Relaxed crystal structures

GeAs2Te (R-3m), relaxed in r2SCAN+rVV10:
{"group": "R-3m", "cell": {"a": 3.879, "c": 45.996}, "sites": [["As", "6c", 0, 0, 0.69], ["As", "6c", 0, 0, 0.0503], ["Te", "6c", 0, 0, 0.4467], ["Ge", "6c", 0, 0, 0.8132]]}

Ge2AsTe (R-3m), relaxed in r2SCAN+rVV10:
{"group": "R-3m", "cell": {"a": 3.896, "c": 47.433}, "sites": [["Ge", "6c", 0, 0, 0.0258], ["As", "6c", 0, 0, 0.715], ["Te", "6c", 0, 0, 0.4485], ["Ge", "6c", 0, 0, 0.1472]]}

GeAsTe (R-3m), relaxed in r2SCAN+rVV10:
{"group": "R-3m", "cell": {"a": 3.932, "c": 34.528}, "sites": [["As", "6c", 0, 0, 0.3511], ["Ge", "6c", 0, 0, 0.0736], ["Te", "6c", 0, 0, 0.7841]]}

Ge2AsTe (R-3m), relaxed in r2SCAN+rVV10:
{"group": "R-3m", "cell": {"a": 3.946, "c": 45.21}, "sites": [["Ge", "6c", 0, 0, 0.027], ["As", "6c", 0, 0, 0.3834], ["Ge", "6c", 0, 0, 0.7625], ["Te", "6c", 0, 0, 0.129]]}

Ge2AsTe2 (R-3m), relaxed in r2SCAN+rVV10:
{"group": "R-3m", "cell": {"a": 4.022, "c": 56.331}, "sites": [["As", "6c", 0, 0, 0.3438], ["Ge", "6c", 0, 0, 0.0436], ["Te", "6c", 0, 0, 0.7367], ["Ge", "6c", 0, 0, 0.4448], ["Te", "6c", 0, 0, 0.1376]]}

Ge4SbAsTe4 (R-3m), relaxed in r2SCAN+rVV10:
{"group": "R-3m", "cell": {"a": 4.15, "c": 52.141}, "sites": [["Sb", "3a", 0, 0, 0], ["As", "3b", 0, 0, 0.5], ["Te", "6c", 0, 0, 0.703], ["Ge", "6c", 0, 0, 0.4069], ["Te", "6c", 0, 0, 0.1033], ["Ge", "6c", 0, 0, 0.808]]}

Ge3As3Te2 (R-3m), relaxed in r2SCAN+rVV10:
{"group": "R-3m", "cell": {"a": 3.897, "c": 92.438}, "sites": [["Ge", "6c", 0, 0, 0.0132], ["As", "6c", 0, 0, 0.6915], ["Te", "6c", 0, 0, 0.0599], ["Ge", "6c", 0, 0, 0.4097], ["As", "6c", 0, 0, 0.7639], ["As", "6c", 0, 0, 0.1107], ["Ge", "6c", 0, 0, 0.4649], ["Te", "6c", 0, 0, 0.8147]]}

GeAsTe (R-3m), relaxed in r2SCANh:
{"group": "R-3m", "cell": {"a": 3.936, "c": 35.433}, "sites": [["As", "6c", 0, 0, 0.3505], ["Ge", "6c", 0, 0, 0.0733], ["Te", "6c", 0, 0, 0.7824]]}
